Relaxed structures from a DFT study of the Pd3Si-terminated Fe2P-type Pd2Si(0001) / 7 atomic planes of N-terminated rock-salt TiN(111) / Pd3Si-terminated Fe2P-type Pd2Si(0001) junction

They can include metastable forms and reference structures, such as a clean host or a free molecule. Learned potentials proposed many of the starting structures, and made any amorphous part.

One of the parted halves (N52Pd63Si30Ti39), relaxed in r2SCAN with the first 39 atoms held:
184
Lattice="11.0694 0 0 -5.5347 9.5864 0 0 0 46" pbc="T T F"
Si 7.38 0 6.5
Pd 1.845 0.673 6.5
Pd 5.195 1.261 6.5
Pd 9.564 1.261 6.5
Si 1.845 3.195 6.5
Pd 7.38 3.868 6.5
Pd -0.34 4.457 6.5
Pd 4.03 4.457 6.5
Si -3.69 6.391 6.5
Pd 1.845 7.064 6.5
Pd -1.505 7.652 6.5
Pd 5.195 7.652 6.5
Si 0 0 8.287
Si 3.69 0 8.287
Pd 7.38 1.683 8.287
Pd 0.387 2.354 8.287
Pd 3.302 2.354 8.287
Si -1.845 3.195 8.287
Si 5.535 3.195 8.287
Pd 1.845 4.878 8.287
Pd -2.232 5.549 8.287
Pd 5.922 5.549 8.287
Si 0 6.391 8.287
Si 3.69 6.391 8.287
Pd -3.69 8.074 8.287
Pd 0.387 8.745 8.287
Pd 3.302 8.745 8.287
Si 7.38 0 10.074
Pd 1.845 0.673 10.074
Pd 5.195 1.261 10.074
Pd 9.564 1.261 10.074
Si 1.845 3.195 10.074
Pd 7.38 3.868 10.074
Pd -0.34 4.457 10.074
Pd 4.03 4.457 10.074
Si -3.69 6.391 10.074
Pd 1.845 7.064 10.074
Pd -1.505 7.652 10.074
Pd 5.195 7.652 10.074
Pd 1.894 4.852 11.841
Si 0.026 6.377 11.839
Pd 0.412 8.736 11.848
Si -0.007 0.023 11.878
Pd 7.354 1.693 11.858
Pd 3.288 2.342 11.871
Pd 0.363 2.379 11.887
Si 5.513 3.194 11.875
Si 9.208 3.205 11.881
Pd -2.227 5.545 11.868
Pd 5.918 5.543 11.863
Si 3.699 6.404 11.869
Pd -3.696 8.089 11.853
Pd 3.298 8.763 11.898
Si -1.836 9.583 11.87
Si 7.338 0.037 13.638
Pd -0.231 4.593 13.64
Si -3.689 6.395 13.617
Pd 1.844 6.955 13.64
Pd -1.489 7.705 13.576
Pd 5.208 7.667 13.625
Pd 1.767 0.715 13.655
Pd 5.138 1.211 13.654
Pd 9.467 1.37 13.702
Si 1.867 3.203 13.685
Pd 7.368 3.858 13.67
Pd 4.076 4.394 13.692
Si 11.016 0.034 15.339
Pd -2.211 5.615 15.341
Pd 3.228 8.678 15.338
Pd 0.318 2.45 15.447
Si 0.08 6.309 15.447
Pd -3.633 8.116 15.363
Pd 0.44 8.674 15.389
Pd 7.264 1.708 15.514
Pd 3.301 2.317 15.534
Pd 5.956 5.624 15.45
Si 3.703 6.347 15.511
Si -1.782 9.572 15.527
Si 9.14 3.23 15.57
Si 5.508 3.252 15.557
Pd 1.941 4.716 15.597
Pd 1.627 0.671 17.085
Pd 9.476 1.088 17.053
Pd -0.452 4.591 17.13
Pd 1.857 6.895 17.148
Pd -1.371 7.61 17.125
Pd 5.223 7.843 17.051
Pd 7.479 4.118 17.189
Pd 4.216 4.466 17.245
Pd 5.208 1.041 17.279
Si -3.653 6.694 17.297
Si 1.817 9.391 17.296
Si 1.833 3.005 17.676
N 3.143 2.892 18.915
N 0.516 3.497 18.859
N 1.677 8.798 18.946
N 2.442 5.815 19.049
N -0.515 6.509 19.021
N -3.509 7.129 18.989
N -1.368 9.434 19.036
N 1.195 0.578 19.113
N 9.286 1.372 19.115
N 6.228 2.079 19.078
N 8.446 4.258 19.087
N 5.412 4.999 19.069
N 4.588 7.985 19.083
Ti 2.89 1.029 19.94
Ti -0.089 1.817 19.939
Ti 7.969 2.565 19.912
Ti 4.943 3.3 19.888
Ti -0.928 4.805 19.941
Ti 4.134 6.269 19.895
Ti 1.168 6.994 19.946
Ti -1.761 7.72 19.944
Ti -4.803 8.448 19.94
Ti 5.827 0.393 19.964
Ti 7.123 5.415 19.974
Ti 3.379 9.237 20.006
Ti 2.029 4.149 20.154
N 10.57 0.111 21.298
N 7.564 0.846 21.312
N 4.554 1.601 21.273
N 1.606 2.336 21.321
N -1.336 3.068 21.295
N 6.714 3.778 21.29
N 3.735 4.546 21.296
N 0.734 5.302 21.282
N -2.223 5.995 21.283
N 5.872 6.747 21.308
N 2.881 7.512 21.305
N -0.09 8.235 21.282
N -3.057 8.941 21.284
Ti 1.173 0.643 22.479
Ti 9.274 1.351 22.504
Ti 6.306 2.097 22.49
Ti 3.311 2.784 22.508
Ti 0.333 3.551 22.501
Ti 8.43 4.31 22.516
Ti 5.379 5.026 22.461
Ti 2.457 5.776 22.504
Ti -0.475 6.465 22.47
Ti -3.484 7.229 22.499
Ti 4.62 7.971 22.522
Ti 1.61 8.716 22.511
Ti -1.379 9.412 22.513
N 5.862 0.362 23.581
N 2.891 1.097 23.592
N -0.097 1.834 23.603
N 7.996 2.577 23.588
N 5.013 3.31 23.586
N 2.035 4.054 23.605
N -0.96 4.785 23.6
N 7.167 5.521 23.583
N 4.173 6.271 23.603
N 1.181 7.019 23.606
N -1.813 7.754 23.588
N -4.778 8.453 23.587
N 3.311 9.217 23.594
Ti 10.545 0.122 25.144
Ti 7.569 0.856 25.143
Ti 4.589 1.59 25.132
Ti 1.607 2.333 25.143
Ti -1.373 3.071 25.142
Ti 6.716 3.809 25.13
Ti 3.734 4.54 25.135
Ti 0.76 5.279 25.145
Ti -2.227 6.014 25.136
Ti 5.864 6.758 25.134
Ti 2.885 7.493 25.139
Ti -0.091 8.228 25.136
Ti -3.074 8.963 25.134
N 1.183 0.607 25.835
N 9.269 1.35 25.847
N 6.29 2.086 25.833
N 3.313 2.82 25.841
N 0.329 3.56 25.848
N 8.416 4.296 25.846
N 5.441 5.034 25.832
N 2.461 5.774 25.845
N -0.522 6.51 25.834
N -3.502 7.245 25.84
N 4.588 7.988 25.844
N 1.608 8.726 25.846
N -1.371 9.458 25.838

One of the parted halves (Pd63Si30), relaxed in r2SCAN with the first 39 atoms held:
93
Lattice="11.0694 0 0 -5.5347 9.5864 0 0 0 46" pbc="T T F"
Pd 2.35 1.261 34.867
Pd 9.05 1.261 34.867
Pd 5.7 1.85 34.867
Si 0.165 2.522 34.867
Pd 3.515 4.457 34.867
Pd 7.885 4.457 34.867
Pd 0.165 5.045 34.867
Si 5.7 5.718 34.867
Pd -2.019 7.652 34.867
Pd 2.35 7.652 34.867
Pd 5.7 8.241 34.867
Si 0.165 8.913 34.867
Pd 4.243 0.168 36.653
Pd 7.158 0.168 36.653
Pd 0.165 0.84 36.653
Si 3.855 2.522 36.653
Si 7.545 2.522 36.653
Pd -1.292 3.364 36.653
Pd 1.623 3.364 36.653
Pd 5.7 4.035 36.653
Si -1.68 5.718 36.653
Si 2.01 5.718 36.653
Pd 4.243 6.559 36.653
Pd 7.158 6.559 36.653
Pd 0.165 7.23 36.653
Si -3.524 8.913 36.653
Si 3.855 8.913 36.653
Pd 2.35 1.261 38.44
Pd 9.05 1.261 38.44
Pd 5.7 1.85 38.44
Si 0.165 2.522 38.44
Pd 3.515 4.457 38.44
Pd 7.885 4.457 38.44
Pd 0.165 5.045 38.44
Si 5.7 5.718 38.44
Pd -2.019 7.652 38.44
Pd 2.35 7.652 38.44
Pd 5.7 8.241 38.44
Si 0.165 8.913 38.44
Si 0.165 2.522 27.74
Si 5.7 5.718 27.739
Si 0.165 8.913 27.74
Pd 2.178 1.146 27.775
Pd 9.035 1.469 27.775
Pd 5.885 1.759 27.774
Pd 7.713 4.342 27.774
Pd 3.5 4.665 27.775
Pd 0.351 4.955 27.774
Pd 2.179 7.537 27.775
Pd -2.035 7.86 27.775
Pd 5.885 8.15 27.774
Si 3.855 2.523 28.842
Si -1.68 5.718 28.841
Si 3.855 8.914 28.841
Si 7.545 2.524 29.441
Si 2.011 5.72 29.441
Si -3.524 8.915 29.441
Pd 7.249 0.089 29.513
Pd 4.267 0.288 29.514
Pd 0.051 0.8 29.512
Pd 1.714 3.285 29.513
Pd -1.268 3.484 29.514
Pd 5.586 3.996 29.511
Pd 7.249 6.48 29.512
Pd 4.267 6.68 29.514
Pd 0.051 7.192 29.512
Pd 2.255 1.11 31.309
Pd 8.967 1.417 31.309
Pd 5.876 1.845 31.309
Si 0.166 2.522 31.271
Pd 7.79 4.305 31.309
Pd 3.433 4.612 31.309
Pd 0.341 5.041 31.309
Si 5.701 5.717 31.271
Pd 2.255 7.501 31.309
Pd -2.102 7.808 31.309
Pd 5.877 8.236 31.309
Si 0.166 8.913 31.271
Si 3.854 2.521 32.84
Si -1.68 5.716 32.839
Si 3.854 8.912 32.84
Pd 7.184 0.125 33.08
Pd 4.269 0.212 33.081
Pd 0.115 0.839 33.081
Si 7.545 2.524 33.132
Pd 1.649 3.32 33.08
Pd -1.266 3.408 33.081
Pd 5.649 4.035 33.081
Si 2.01 5.719 33.132
Pd 7.184 6.515 33.08
Pd 4.269 6.603 33.081
Pd 0.115 7.23 33.081
Si -3.525 8.915 33.132
